Relaxed surfaces of ScHf3N4 (P-3m1)

Miller indices refer to the conventional cell with roughly a = 3.2 Å, c = 10.5 Å. A slab's termination, or an adsorbate's site, needn't be the most stable one. Unless it was free, the lattice is the bulk crystal's, which may come from another functional.

A (10-10) slab (9 Hf, 12 N and 3 Sc atoms), relaxed in r2SCAN:
24
Lattice="3.1658 0 0 0 10.6325 0 0 0 24.1388" pbc="T T F"
Hf 1.583 8.017 7.762
N 0 6.557 8.356
N 0 9.34 8.408
Hf 1.583 5.424 9.397
Sc 1.583 10.598 9.412
N 0 1.257 10.235
N 0 4.106 10.177
Hf 0 7.993 10.336
Hf 1.583 2.636 11.024
N 1.583 6.57 11.181
N 1.583 9.343 11.197
Sc 0 0 12.069
Hf 0 5.316 12.069
N 1.583 1.29 12.942
N 1.583 4.062 12.958
Hf 1.583 7.996 13.115
Hf 0 2.64 13.803
N 0 9.375 13.904
N 0 6.526 13.962
Sc 1.583 0.035 14.727
Hf 1.583 5.209 14.742
N 0 1.292 15.73
N 0 4.076 15.783
Hf 1.583 2.616 16.377

A (10-10) slab with H added as an adsorbate (1 H, 18 Hf, 24 N and 6 Sc atoms), relaxed in r2SCAN with the first 32 atoms held:
49
Lattice="6.3315 0 0 0 10.6325 0 0 0 24.1388" pbc="T T F"
Hf 1.583 8.017 6.512
Hf 4.749 8.017 6.512
N 0 6.557 7.106
N 3.166 6.557 7.106
N 0 9.34 7.158
N 3.166 9.34 7.158
Hf 1.583 5.424 8.147
Hf 4.749 5.424 8.147
Sc 1.583 10.598 8.162
Sc 4.749 10.598 8.162
N 0 4.106 8.927
N 3.166 4.106 8.927
N 0 1.257 8.985
N 3.166 1.257 8.985
Hf 0 7.993 9.086
Hf 3.166 7.993 9.086
Hf 1.583 2.636 9.774
Hf 4.749 2.636 9.774
N 1.583 6.57 9.931
N 4.749 6.57 9.931
N 1.583 9.343 9.947
N 4.749 9.343 9.947
Sc 0 0 10.819
Sc 3.166 0 10.819
Hf 0 5.316 10.819
Hf 3.166 5.316 10.819
N 1.583 1.29 11.692
N 4.749 1.29 11.692
N 1.583 4.062 11.708
N 4.749 4.062 11.708
Hf 1.583 7.996 11.865
Hf 4.749 7.996 11.865
Hf 0 2.636 12.577
Hf 3.166 2.637 12.553
N 0 6.52 12.711
N 3.166 6.519 12.715
N 0 9.373 12.652
N 3.166 9.379 12.651
Sc 1.58 0.047 13.471
Sc 4.752 0.047 13.471
Hf 1.583 5.192 13.492
Hf 4.749 5.192 13.492
N 0 1.278 14.394
N 3.166 1.312 14.51
N 0 4.085 14.463
N 3.166 4.065 14.568
Hf 1.536 2.614 15.183
Hf 4.796 2.614 15.183
H 0 2.616 16.582

A (10-10) slab with N added as an adsorbate (18 Hf, 25 N and 6 Sc atoms), relaxed in r2SCAN with the first 32 atoms held:
49
Lattice="6.3315 0 0 0 10.6325 0 0 0 24.1388" pbc="T T F"
Hf 1.583 8.017 6.512
Hf 4.749 8.017 6.512
N 0 6.557 7.106
N 3.166 6.557 7.106
N 0 9.34 7.158
N 3.166 9.34 7.158
Hf 1.583 5.424 8.147
Hf 4.749 5.424 8.147
Sc 1.583 10.598 8.162
Sc 4.749 10.598 8.162
N 0 4.106 8.927
N 3.166 4.106 8.927
N 0 1.257 8.985
N 3.166 1.257 8.985
Hf 0 7.993 9.086
Hf 3.166 7.993 9.086
Hf 1.583 2.636 9.774
Hf 4.749 2.636 9.774
N 1.583 6.57 9.931
N 4.749 6.57 9.931
N 1.583 9.343 9.947
N 4.749 9.343 9.947
Sc 0 0 10.819
Sc 3.166 0 10.819
Hf 0 5.316 10.819
Hf 3.166 5.316 10.819
N 1.583 1.29 11.692
N 4.749 1.29 11.692
N 1.583 4.062 11.708
N 4.749 4.062 11.708
Hf 1.583 7.996 11.865
Hf 4.749 7.996 11.865
Hf 0 2.64 12.502
Hf 3.166 2.637 12.576
N 0 9.358 12.638
N 3.166 9.364 12.633
N 0 6.52 12.691
N 3.166 6.528 12.688
Sc 1.594 0.074 13.483
Sc 4.737 0.074 13.483
Hf 1.597 5.177 13.504
Hf 4.734 5.178 13.504
N 0 1.328 14.267
N 0 4.036 14.354
N 3.166 1.284 14.484
N 3.166 4.104 14.55
Hf 1.424 2.611 15.309
Hf 4.907 2.61 15.309
N 0 2.587 16.663
